Relaxed structures from a DFT study of these cases:
- Hf on In's site near the interface of amorphous Al2O3 on amorphous In3GaZn2O8
- Hf on In's site with added H near the interface of amorphous Al2O3 on amorphous In3GaZn2O8

They can include metastable forms and reference structures, such as a clean host or a free molecule. Learned potentials proposed many of the starting structures, and made any amorphous part.

A periodic cell (Al52Ga10HfIn29O158Zn20, net moment 1 μB), relaxed in r2SCAN:
270
Lattice="11 0 0 0 11 0 0 0 26.1985" pbc="T T T"
O 7.543 9.481 0.237
O 0.338 10.069 0.199
In 8.228 3.53 0.408
In 2.555 3.749 0.645
O 5.536 7.165 0.609
Zn 6.953 0.247 0.818
Zn 3.603 0.341 0.779
O 9.221 5.196 0.999
Ga 5.726 5.277 1.046
O 5.974 3.195 1.145
In 3.462 7.46 1.105
In 9.396 9.111 1.082
O 1.311 7.734 1.155
O 3.851 5.223 1.414
In 0.091 6.025 1.427
Zn 0.044 2.427 1.626
O 9.176 2.248 1.708
O 3.272 9.674 1.735
O 3.289 2.041 1.907
Zn 1.336 9.72 1.957
O 1.032 3.988 2.266
O 5.847 0.121 2.42
O 9.443 7.498 2.41
O 0.858 0.795 2.554
O 8.849 10.534 2.559
Zn 8.452 5.741 2.71
In 5.329 2.128 2.792
O 6.519 5.635 2.752
O 3.933 7.265 3.167
Zn 4.128 5.197 3.42
Ga 10.32 0.103 3.505
Ga 2.334 1.544 3.466
Zn 8.866 2.743 3.533
O 0.568 6.517 3.618
O 0.237 9.447 3.627
In 4.279 9.458 3.574
O 7.16 1.978 3.937
O 9.434 4.521 4.01
Ga 10.194 7.741 4.122
In 7.259 10.708 4.139
O 4.702 3.528 4.207
O 6.156 8.926 4.196
O 3.537 0.373 4.273
In 0.641 4.44 4.319
Zn 2.31 7.129 4.298
O 10.05 1.52 4.6
In 6.409 6.895 4.581
O 2.652 5.297 4.824
O 1.769 2.585 4.88
O 8.54 7.138 5.017
O 2.954 8.719 5.23
Zn 1.187 9.501 5.361
In 6.31 2.886 5.626
O 8.839 10.178 5.565
O 6.836 5.005 5.692
O 10.854 8.109 5.904
Zn 4.291 0.514 6.045
O 6.321 0.5 5.969
In 8.95 5.012 6.057
In 3.145 3.893 6.181
O 0.097 4.839 6.317
O 5.179 6.962 6.312
In 9.155 1.061 6.461
Zn 1.182 1.588 6.507
O 4.513 2.384 6.628
O 8.134 2.966 6.752
In 8.875 8.426 6.837
O 1.239 10.657 6.855
Zn 0.383 6.57 7.065
In 3.868 8.256 7.144
Zn 5.86 5.485 7.334
O 10.633 1.911 7.547
O 4.3 10.307 7.631
O 2.112 2.856 7.725
O 9.355 6.449 7.66
O 1.786 7.761 7.883
O 7.161 8.785 7.992
In 6.425 10.788 7.981
O 4.17 4.732 8.106
Ga 0.925 9.48 8.203
O 8.341 0.574 8.376
In 3.977 2.575 8.709
O 10.171 9.168 8.796
O 5.92 1.7 8.929
In 7.771 2.771 8.85
O 6.827 4.836 8.952
In 0.376 3.033 9.079
Zn 8.655 5.597 9.249
O 4.358 8.052 9.324
O 9.448 3.852 9.699
Zn 2.255 7.508 9.819
O 1.806 9.683 9.829
In 3.935 10.17 9.827
In 6.568 8.164 9.884
O 3.216 1.127 10.039
In 4.868 5.198 10.069
In 9.266 0.062 10.152
Ga 10.154 8.048 10.336
O 6.035 10.188 10.337
O 10.812 1.388 10.425
O 1.841 3.717 10.393
O 8.49 7.198 10.42
O 0.528 6.893 10.625
Zn 1.437 0.442 10.667
O 4.637 3.257 10.746
Zn 5.959 1.699 10.937
O 7.94 1.664 10.877
O 3.207 6.334 11.11
O 5.962 6.535 11.243
O 9.884 9.512 11.524
Ga 2.992 2.702 11.562
In 9.259 2.922 11.826
In 1.421 5.274 11.83
O 3.62 9.456 11.965
Zn 7.87 6.357 12.138
Hf 4.401 7.6 12.242
O 2.094 1.227 12.356
O 10.854 3.975 12.438
O 7.965 4.508 12.593
O 5.293 1.224 12.693
O 6.127 8.537 12.749
Zn 5.706 10.389 12.681
O 2.882 4.038 12.851
O 9.998 1.388 13.31
Ga 9.927 8.962 13.296
O 8.672 7.586 13.472
Ga 0.811 1.454 13.615
In 2.403 9.577 13.63
O 0.65 8.382 13.726
O 0.902 5.671 13.999
O 3.574 7.47 13.964
Ga 5.886 2.043 14.209
O 5.677 3.889 14.236
Al 10.959 4.222 14.16
Al 7.529 4.199 14.275
Zn 3.84 4.461 14.361
O 7.692 2.403 14.488
In 7.138 8.498 14.604
O 6.411 10.467 14.648
O 1.261 10.975 14.629
O 0.93 2.886 14.752
O 9.416 9.902 14.829
Al 0.733 7.088 14.941
O 9.444 4.486 15.036
In 9.14 1.062 15.22
O 7.277 5.696 15.345
O 3.045 9.364 15.645
O 10.197 7.245 15.849
Al 3.653 7.624 15.848
O 5.239 1.553 15.928
O 4.048 5.756 15.902
O 5.619 7.675 15.944
Al 8.963 5.957 15.957
O 1.935 6.888 16.179
Al 6.16 0.054 16.276
O 3.007 3.52 16.287
Al 9.764 8.952 16.32
Al 1.825 10.514 16.296
Al 5.767 5.839 16.386
Al 1.227 2.64 16.513
O 8.079 8.451 16.637
O 10.39 2.054 16.702
Al 2.375 5.191 16.686
O 7.836 0.379 16.802
O 2.065 1.141 16.888
O 0.286 9.704 16.948
Al 4.535 2.856 16.956
O 0.641 4.325 17.03
O 5.734 4.169 17.215
Al 9.77 3.577 17.389
O 5.488 9.842 17.372
O 8.877 5.159 17.535
Al 6.529 8.268 17.493
O 8.033 2.878 17.827
O 3.84 7.762 17.849
O 6.603 6.406 17.964
Al 7.254 4.447 18.118
O 2.589 10.245 18.186
Al 7.908 1.224 18.351
O 2.537 5.319 18.44
Al 4.093 9.409 18.354
O 4.2 2.036 18.46
Al 2.533 1.141 18.718
Al 0.825 9.627 18.686
O 1.424 2.593 18.797
Al 2.701 6.975 18.95
Al 1.093 4.39 19.077
O 6.456 0.61 19.166
O 10.189 3.506 19.181
O 1.316 8.008 19.166
O 6.8 8.558 19.245
O 10.14 9.111 19.285
O 9.322 0.893 19.37
O 0.02 5.772 19.438
O 0.797 0.227 19.548
Al 10.878 1.866 19.531
Al 7.19 6.823 19.692
O 7.482 4.756 19.869
Al 10.643 7.453 19.913
Al 5.064 1.563 19.974
Al 9.416 5.054 19.951
O 8.902 6.828 20.03
O 4.51 9.381 20.139
Al 6.358 10.013 20.297
Al 9.456 10.368 20.275
O 3.332 0.896 20.402
O 3.413 6.802 20.549
O 1.813 4.336 20.896
O 5.908 6.412 20.869
O 5.899 2.853 20.968
O 7.948 10.232 21.077
O 0.422 1.923 21.269
Al 6.111 4.656 21.32
Al 4.804 7.785 21.307
O 5.544 0.386 21.387
Al 0.938 0.212 21.47
O 2.052 9.838 21.539
Al 3.77 10.499 21.49
O 9.817 4.655 21.63
Al 2.919 5.518 21.643
O 0.123 7.448 21.626
O 10.394 10.427 21.742
O 6.144 8.808 21.965
Al 1.346 3.119 22.088
O 4.337 4.591 22.197
Al 6.488 1.693 22.311
Al 1.672 8.175 22.393
Al 0.084 5.775 22.529
O 3.597 8.297 22.584
O 8.149 2.303 22.689
Al 7.524 9.593 22.667
O 7.156 4.87 22.825
O 1.863 6.323 22.805
O 2.739 2.431 22.998
Al 8.793 4.11 22.974
O 0.613 4.065 23.335
O 3.953 10.929 23.297
O 0.998 0.435 23.43
Al 10.42 10.013 23.439
Al 4.117 3.418 23.512
O 8.948 8.914 23.475
O 6.991 0.096 23.564
O 5.561 2.404 23.684
O 9.782 5.899 23.767
Al 2.628 0.881 23.885
O 0.714 8.82 23.86
O 4.962 6.439 24.058
Al 6.51 5.769 24.232
Al 4.102 7.908 24.214
Al 8.534 1.534 24.269
Al 9.204 7.389 24.424
Al 5.381 10.804 24.356
O 9.811 0.336 24.57
O 9.316 3.367 24.599
O 7.507 7.124 24.839
O 5.345 9.099 24.816
Al 0.045 3.859 24.97
O 3.978 3.396 25.293
O 2.775 8.042 25.345
Al 0.512 0.612 25.37
O 2.329 0.63 25.561
Al 5.657 2.588 25.59
O 6.556 4.611 25.569
Al 0.983 8.41 25.625
O 7.436 1.793 25.652
O 5.161 0.77 25.828
O 10.226 7.776 25.798
Al 6.51 8.221 25.832
O 0.432 2.338 25.86
O 0.996 4.963 25.965

A periodic cell (Al52Ga10HfIn29O158Zn20, charge +1), relaxed in r2SCAN:
270
Lattice="11 0 0 0 11 0 0 0 26.1985" pbc="T T T"
O 0.34 10.068 0.214
O 7.543 9.473 0.254
In 8.251 3.517 0.397
In 2.559 3.749 0.643
O 5.553 7.157 0.632
Zn 6.934 0.234 0.818
Zn 3.601 0.338 0.777
O 9.225 5.185 1.019
Ga 5.737 5.267 1.055
In 3.477 7.454 1.109
In 9.401 9.114 1.085
O 5.98 3.194 1.161
O 1.326 7.733 1.169
O 3.858 5.217 1.426
In 0.09 6.035 1.417
Zn 0.054 2.43 1.623
O 9.188 2.239 1.716
O 3.279 9.674 1.745
O 3.3 2.038 1.917
Zn 1.343 9.716 1.959
O 1.043 3.984 2.276
O 5.851 0.11 2.444
O 9.444 7.497 2.417
O 0.867 0.796 2.561
O 8.854 10.524 2.579
Zn 8.454 5.736 2.717
In 5.336 2.124 2.799
O 6.521 5.629 2.775
O 3.951 7.263 3.176
Zn 4.129 5.186 3.421
Ga 10.331 0.108 3.501
Ga 2.341 1.544 3.468
Zn 8.873 2.739 3.532
O 0.572 6.518 3.626
O 0.243 9.448 3.633
In 4.294 9.463 3.571
O 7.167 1.976 3.945
O 9.438 4.515 4.021
Ga 10.198 7.743 4.122
In 7.27 10.703 4.147
O 4.704 3.52 4.223
O 6.154 8.929 4.238
O 3.54 0.371 4.284
In 0.646 4.443 4.318
Zn 2.318 7.127 4.283
O 10.051 1.512 4.611
In 6.408 6.891 4.583
O 2.659 5.297 4.834
O 1.773 2.581 4.884
O 8.542 7.133 5.023
O 2.957 8.715 5.227
Zn 1.194 9.499 5.358
In 6.322 2.881 5.632
O 8.838 10.172 5.583
O 6.844 4.999 5.704
O 10.855 8.111 5.908
Zn 4.308 0.513 6.045
O 6.339 0.504 5.984
In 8.957 5.011 6.06
In 3.155 3.872 6.166
O 0.103 4.836 6.319
O 5.176 6.943 6.312
In 9.159 1.056 6.468
Zn 1.179 1.588 6.506
O 4.527 2.381 6.638
O 8.14 2.962 6.763
In 8.879 8.417 6.835
O 1.24 10.656 6.852
Zn 0.393 6.568 7.052
In 3.875 8.253 7.127
Zn 5.858 5.468 7.337
O 10.634 1.909 7.555
O 4.307 10.297 7.615
O 2.12 2.852 7.722
O 9.364 6.444 7.664
O 1.792 7.761 7.872
O 7.163 8.764 7.978
In 6.433 10.777 7.99
O 4.175 4.729 8.121
Ga 0.93 9.479 8.196
O 8.35 0.558 8.381
In 3.982 2.575 8.714
O 10.178 9.171 8.791
O 5.932 1.706 8.929
In 7.779 2.766 8.858
O 6.832 4.836 8.958
In 0.388 3.026 9.085
Zn 8.665 5.589 9.25
O 4.362 8.044 9.298
O 9.454 3.844 9.697
Zn 2.258 7.504 9.805
O 1.814 9.674 9.82
In 3.944 10.154 9.811
In 6.567 8.153 9.867
O 3.24 1.107 10.024
In 9.293 0.07 10.145
In 4.87 5.187 10.081
Ga 10.153 8.051 10.329
O 6.049 10.182 10.259
O 10.844 1.375 10.417
O 1.856 3.724 10.385
O 8.489 7.204 10.403
O 0.524 6.893 10.603
Zn 1.472 0.442 10.666
O 4.643 3.246 10.75
Zn 5.963 1.662 10.93
O 7.954 1.651 10.872
O 3.209 6.344 11.098
O 5.961 6.551 11.22
O 9.871 9.518 11.508
Ga 3 2.724 11.576
In 9.248 2.92 11.844
In 1.421 5.284 11.824
O 3.621 9.46 11.957
Zn 7.88 6.366 12.128
Hf 4.402 7.608 12.242
O 2.108 1.248 12.349
O 10.862 3.967 12.416
O 7.95 4.515 12.562
O 5.306 1.223 12.693
O 6.126 8.552 12.737
O 2.897 4.07 12.846
Zn 5.676 10.392 12.773
O 10.005 1.382 13.3
Ga 9.924 8.982 13.291
O 8.67 7.605 13.445
Ga 0.817 1.459 13.609
In 2.406 9.567 13.635
O 0.646 8.388 13.702
O 0.891 5.686 13.967
O 3.576 7.479 13.962
Al 10.959 4.23 14.139
Ga 5.891 2.067 14.207
O 5.681 3.906 14.22
Al 7.538 4.219 14.258
Zn 3.838 4.465 14.379
O 7.702 2.415 14.457
In 7.138 8.479 14.61
O 1.274 10.98 14.618
O 0.933 2.897 14.737
O 6.408 10.45 14.668
O 9.419 9.913 14.824
Al 0.728 7.094 14.925
O 9.43 4.512 14.976
In 9.138 1.072 15.218
O 7.276 5.721 15.325
O 3.046 9.367 15.643
O 10.192 7.254 15.829
O 5.245 1.562 15.918
O 4.051 5.765 15.909
Al 8.967 5.956 15.941
Al 3.652 7.627 15.858
O 5.618 7.683 15.948
O 1.929 6.886 16.162
Al 6.159 0.06 16.288
O 3.012 3.528 16.276
Al 9.765 8.959 16.319
Al 1.829 10.521 16.297
Al 5.773 5.846 16.387
Al 1.224 2.648 16.501
O 8.08 8.462 16.635
O 10.388 2.066 16.685
Al 2.37 5.196 16.69
O 7.836 0.391 16.8
O 2.063 1.151 16.882
O 0.288 9.708 16.944
Al 4.539 2.863 16.954
O 0.641 4.327 17.024
O 5.745 4.172 17.203
Al 9.774 3.571 17.415
O 5.488 9.846 17.381
O 8.878 5.149 17.509
Al 6.534 8.275 17.5
O 8.038 2.876 17.843
O 3.834 7.767 17.849
O 6.612 6.409 17.963
Al 7.26 4.449 18.119
O 2.591 10.251 18.18
Al 7.913 1.221 18.36
O 2.536 5.322 18.441
Al 4.093 9.412 18.362
O 4.206 2.039 18.454
Al 2.536 1.146 18.717
Al 0.826 9.627 18.685
O 1.425 2.593 18.804
Al 2.705 6.976 18.959
Al 1.102 4.39 19.093
O 6.46 0.608 19.171
O 10.192 3.504 19.197
O 1.321 8.01 19.169
O 6.806 8.559 19.252
O 10.144 9.109 19.284
O 9.33 0.89 19.374
O 0.024 5.769 19.448
Al 10.885 1.863 19.546
O 0.803 0.224 19.556
Al 7.197 6.823 19.697
O 7.49 4.761 19.87
Al 10.65 7.453 19.92
Al 5.068 1.565 19.971
Al 9.422 5.055 19.974
O 8.909 6.828 20.04
O 4.514 9.382 20.145
Al 6.364 10.013 20.305
Al 9.461 10.363 20.279
O 3.343 0.896 20.397
O 3.42 6.8 20.554
O 1.825 4.332 20.902
O 5.916 6.415 20.876
O 5.9 2.859 20.967
O 7.955 10.231 21.085
O 0.43 1.918 21.281
Al 6.115 4.66 21.327
Al 4.81 7.787 21.311
O 5.552 0.391 21.395
Al 0.942 0.206 21.477
Al 3.779 10.506 21.493
O 9.82 4.651 21.649
O 0.134 7.445 21.633
O 2.064 9.84 21.553
Al 2.927 5.517 21.652
O 10.4 10.418 21.747
O 6.147 8.812 21.975
Al 1.36 3.113 22.094
O 4.345 4.593 22.211
Al 6.485 1.703 22.306
Al 1.682 8.171 22.402
Al 0.095 5.772 22.544
O 3.605 8.286 22.593
O 8.15 2.29 22.693
Al 7.536 9.585 22.673
O 7.163 4.861 22.833
O 1.872 6.32 22.815
O 2.75 2.421 23.005
Al 8.792 4.081 22.978
O 0.63 4.06 23.341
O 3.963 10.924 23.306
O 0.998 0.429 23.442
Al 10.428 10.005 23.444
Al 4.122 3.414 23.52
O 8.956 8.905 23.487
O 7.013 0.091 23.585
O 5.567 2.399 23.693
O 9.812 5.895 23.796
Al 2.633 0.871 23.891
O 0.722 8.813 23.872
O 4.974 6.433 24.09
Al 6.523 5.76 24.242
Al 4.111 7.902 24.222
Al 8.506 1.484 24.265
Al 9.219 7.382 24.437
Al 5.39 10.798 24.363
O 9.811 0.322 24.581
O 9.319 3.36 24.604
O 5.354 9.093 24.828
O 7.522 7.112 24.854
Al 0.046 3.861 24.968
O 3.986 3.391 25.303
Al 0.511 0.612 25.371
O 2.787 8.041 25.358
O 2.33 0.625 25.568
Al 5.665 2.589 25.599
O 6.567 4.598 25.58
Al 0.994 8.408 25.634
O 7.438 1.783 25.665
O 5.168 0.763 25.841
O 10.238 7.768 25.82
Al 6.519 8.209 25.838
O 0.441 2.34 25.864
O 0.999 4.961 25.974

A periodic cell (Al52Ga10HfIn29O158Zn20, charge +1), relaxed in HSE06:
270
Lattice="11 0 0 0 11 0 0 0 26.1985" pbc="T T T"
O 7.536 9.465 0.25
O 0.327 10.057 0.207
In 8.251 3.521 0.39
O 5.534 7.175 0.61
In 2.581 3.754 0.653
Zn 6.918 0.223 0.802
Zn 3.597 0.338 0.769
O 9.238 5.171 1.025
Ga 5.741 5.294 1.045
O 5.993 3.199 1.144
In 3.469 7.463 1.095
O 1.317 7.709 1.141
In 9.382 9.093 1.076
O 3.869 5.22 1.419
In 0.096 6.013 1.407
Zn 0.061 2.42 1.606
O 9.191 2.257 1.708
O 3.272 9.672 1.747
O 3.304 2.035 1.92
Zn 1.334 9.706 1.946
O 1.052 3.977 2.274
O 5.856 0.129 2.44
O 9.459 7.493 2.404
O 0.867 0.796 2.565
O 8.858 10.499 2.581
Zn 8.462 5.732 2.717
In 5.359 2.132 2.774
O 6.522 5.666 2.763
O 3.924 7.265 3.154
Zn 4.128 5.171 3.416
Ga 10.332 0.096 3.487
Ga 2.347 1.535 3.47
Zn 8.878 2.714 3.533
O 0.571 6.503 3.613
O 0.249 9.444 3.633
In 4.265 9.444 3.576
O 7.165 1.966 3.952
O 9.437 4.498 4.021
Ga 10.207 7.738 4.106
In 7.259 10.701 4.146
O 4.723 3.501 4.196
O 6.134 8.935 4.212
O 3.508 0.336 4.296
In 0.646 4.438 4.307
Zn 2.319 7.1 4.282
O 10.04 1.478 4.614
In 6.421 6.906 4.582
O 2.669 5.27 4.838
O 1.77 2.576 4.881
O 8.538 7.14 5
O 2.944 8.689 5.234
Zn 1.191 9.493 5.371
In 6.314 2.886 5.615
O 8.802 10.178 5.604
O 6.848 4.999 5.692
O 10.834 8.11 5.895
Zn 4.324 0.514 6.036
O 6.339 0.503 5.988
In 8.954 4.995 6.044
In 3.124 3.857 6.186
O 0.096 4.853 6.287
O 5.189 6.955 6.299
In 9.146 1.056 6.473
Zn 1.157 1.59 6.514
O 4.524 2.392 6.627
O 8.111 2.954 6.763
In 8.869 8.408 6.812
O 1.192 10.655 6.863
Zn 0.369 6.576 7.045
In 3.874 8.244 7.117
Zn 5.85 5.461 7.319
O 10.602 1.987 7.515
O 9.337 6.43 7.639
O 4.327 10.277 7.6
O 2.12 2.835 7.741
O 1.781 7.761 7.864
O 7.18 8.771 7.97
In 6.446 10.775 7.984
O 4.17 4.717 8.111
Ga 0.921 9.473 8.207
O 8.354 0.565 8.398
In 3.992 2.555 8.704
O 10.178 9.161 8.802
O 5.942 1.705 8.938
In 7.775 2.767 8.852
O 6.812 4.837 8.955
In 0.367 3.008 9.095
Zn 8.647 5.585 9.238
O 4.369 8.028 9.26
O 9.434 3.834 9.705
Zn 2.224 7.514 9.803
In 6.552 8.136 9.828
O 1.831 9.659 9.814
In 3.955 10.127 9.785
O 3.276 1.071 9.987
In 4.841 5.201 10.059
In 9.284 0.087 10.165
O 6.042 10.144 10.241
Ga 10.121 8.062 10.338
O 10.874 1.328 10.364
O 1.8 3.764 10.388
O 8.467 7.199 10.4
O 0.492 6.912 10.627
Zn 1.523 0.449 10.657
O 4.599 3.265 10.733
Zn 5.946 1.676 10.934
O 7.959 1.667 10.885
O 3.186 6.361 11.082
O 5.931 6.563 11.197
O 9.831 9.523 11.519
Ga 2.959 2.811 11.577
In 1.375 5.318 11.832
In 9.211 2.95 11.873
O 3.607 9.449 11.974
Zn 7.849 6.392 12.139
Hf 4.384 7.599 12.247
O 2.103 1.329 12.322
O 10.838 3.971 12.428
O 7.935 4.539 12.594
O 5.342 1.219 12.703
O 2.886 4.149 12.841
O 6.091 8.531 12.781
Zn 5.654 10.378 12.794
O 10.017 1.409 13.316
Ga 9.901 8.99 13.305
O 8.639 7.631 13.464
Ga 0.833 1.473 13.608
O 0.619 8.391 13.729
In 2.401 9.509 13.659
O 0.84 5.702 13.961
O 3.554 7.469 13.97
Ga 5.899 2.058 14.223
O 5.674 3.894 14.242
Al 10.945 4.228 14.15
Al 7.524 4.22 14.282
Zn 3.833 4.459 14.394
O 7.705 2.419 14.46
In 7.114 8.484 14.633
O 1.326 10.989 14.593
O 0.941 2.909 14.743
O 6.4 10.448 14.687
O 9.427 9.937 14.834
Al 0.703 7.09 14.943
O 9.425 4.506 15.003
In 9.141 1.087 15.222
O 7.271 5.711 15.352
O 3.034 9.349 15.658
O 10.171 7.258 15.846
O 5.252 1.562 15.931
O 4.047 5.764 15.929
Al 3.638 7.613 15.872
Al 8.959 5.951 15.959
O 5.612 7.674 15.962
O 1.917 6.865 16.162
Al 6.163 0.061 16.306
O 3.017 3.528 16.282
Al 9.754 8.97 16.32
Al 1.828 10.524 16.291
Al 5.766 5.844 16.409
Al 1.22 2.65 16.509
O 8.067 8.483 16.636
O 10.384 2.077 16.679
Al 2.369 5.189 16.706
O 7.838 0.409 16.801
O 2.054 1.151 16.884
O 0.287 9.712 16.937
Al 4.542 2.863 16.964
O 0.645 4.326 17.032
O 5.744 4.172 17.222
Al 9.776 3.574 17.421
O 5.486 9.843 17.387
O 8.883 5.152 17.528
Al 6.528 8.272 17.508
O 8.043 2.885 17.852
O 3.822 7.764 17.854
O 6.615 6.409 17.97
Al 7.263 4.454 18.127
O 2.587 10.255 18.177
Al 7.914 1.231 18.362
Al 4.085 9.41 18.358
O 4.202 2.038 18.458
O 2.529 5.322 18.453
Al 2.534 1.145 18.716
Al 0.825 9.63 18.678
O 1.423 2.592 18.802
Al 2.695 6.976 18.965
Al 1.094 4.388 19.098
O 6.46 0.615 19.166
O 10.201 3.508 19.199
O 1.316 8.015 19.168
O 6.793 8.551 19.256
O 10.144 9.112 19.276
O 9.334 0.895 19.367
O 0.023 5.773 19.449
Al 10.889 1.864 19.546
O 0.8 0.223 19.553
Al 7.195 6.819 19.704
O 7.487 4.769 19.875
Al 10.648 7.457 19.916
Al 5.067 1.564 19.973
Al 9.421 5.062 19.967
O 8.908 6.831 20.031
O 4.508 9.385 20.139
Al 6.358 10.013 20.3
Al 9.465 10.368 20.268
O 3.343 0.895 20.393
O 3.42 6.799 20.555
O 1.822 4.335 20.906
O 5.913 6.415 20.883
O 5.896 2.862 20.97
O 7.955 10.232 21.065
O 0.439 1.917 21.276
Al 6.112 4.661 21.336
Al 4.808 7.79 21.306
O 5.553 0.396 21.386
Al 0.941 0.204 21.472
Al 3.776 10.505 21.485
O 9.819 4.656 21.639
O 0.131 7.448 21.627
O 2.062 9.842 21.55
Al 2.924 5.519 21.655
O 10.397 10.422 21.737
O 6.142 8.826 21.958
Al 1.354 3.118 22.093
O 4.338 4.592 22.221
Al 6.489 1.708 22.306
Al 1.676 8.172 22.395
Al 0.087 5.775 22.53
O 3.599 8.289 22.584
O 8.146 2.312 22.697
Al 7.53 9.601 22.655
O 7.158 4.869 22.838
O 1.862 6.324 22.807
O 2.737 2.428 23.014
Al 8.8 4.119 22.987
O 0.617 4.065 23.335
O 3.958 10.934 23.29
O 0.994 0.426 23.432
Al 10.419 10.005 23.431
Al 4.119 3.408 23.522
O 8.945 8.912 23.466
O 7.006 0.101 23.563
O 5.56 2.393 23.691
O 9.782 5.901 23.764
Al 2.625 0.868 23.881
O 0.711 8.815 23.862
O 4.974 6.455 24.081
Al 6.515 5.773 24.24
Al 4.105 7.918 24.214
Al 8.521 1.513 24.259
Al 5.388 10.816 24.34
Al 9.208 7.392 24.413
O 9.807 0.325 24.561
O 9.326 3.367 24.605
O 7.515 7.127 24.837
O 5.348 9.112 24.809
Al 0.06 3.829 24.965
O 3.991 3.388 25.305
Al 0.508 0.591 25.354
O 2.781 8.05 25.35
O 2.326 0.603 25.552
O 7.44 1.794 25.649
Al 5.669 2.585 25.593
O 6.573 4.628 25.588
Al 0.98 8.406 25.622
O 5.171 0.763 25.831
O 10.222 7.776 25.795
Al 6.505 8.218 25.815
O 0.434 2.31 25.85
O 1.006 4.921 25.979
